Relaxed crystal structures

Hf2AuH2 (I4/mmm), relaxed in r2SCAN:
{"group": "I4/mmm", "cell": {"a": 3.246, "c": 12.311}, "sites": [["Hf", "4e", 0, 0, 0.3548], ["Au", "2a", 0, 0, 0], ["H", "4d", 0, 0.5, 0.25]]}

Zr2AgH2 (I4/mmm), relaxed in r2SCAN:
{"group": "I4/mmm", "cell": {"a": 3.313, "c": 12.379}, "sites": [["Zr", "4e", 0, 0, 0.3542], ["Ag", "2a", 0, 0, 0], ["H", "4d", 0, 0.5, 0.25]]}

MgIr2B2 (I4/mmm), relaxed in r2SCAN:
{"group": "I4/mmm", "cell": {"a": 2.987, "c": 13.02}, "sites": [["Ir", "4e", 0, 0, 0.3685], ["Mg", "2a", 0, 0, 0], ["B", "4d", 0, 0.5, 0.25]]}

Ir2CdB2 (I4/mmm), relaxed in r2SCAN:
{"group": "I4/mmm", "cell": {"a": 2.927, "c": 14.492}, "sites": [["Ir", "4e", 0, 0, 0.356], ["Cd", "2a", 0, 0, 0], ["B", "4d", 0, 0.5, 0.25]]}

Rh2ZnB2 (I4/mmm), relaxed in r2SCAN:
{"group": "I4/mmm", "cell": {"a": 2.93, "c": 12.651}, "sites": [["Rh", "4e", 0, 0, 0.3727], ["Zn", "2a", 0, 0, 0], ["B", "4d", 0, 0.5, 0.25]]}

Sr2SbH2 (I4/mmm), relaxed in PBEsol:
{"group": "I4/mmm", "cell": {"a": 3.957, "c": 13.937}, "sites": [["Sr", "4e", 0, 0, 0.3502], ["Sb", "2a", 0, 0, 0], ["H", "4d", 0, 0.5, 0.25]]}

Y2SbO2 (I4/mmm), relaxed in PBEsol:
{"group": "I4/mmm", "cell": {"a": 3.808, "c": 13.141}, "sites": [["Y", "4e", 0, 0, 0.3344], ["Sb", "2a", 0, 0, 0], ["O", "4d", 0, 0.5, 0.25]]}

Ca2SbH2 (I4/mmm), relaxed in r2SCAN:
{"group": "I4/mmm", "cell": {"a": 3.782, "c": 13.181}, "sites": [["Ca", "4e", 0, 0, 0.3465], ["Sb", "2a", 0, 0, 0], ["H", "4d", 0, 0.5, 0.25]]}
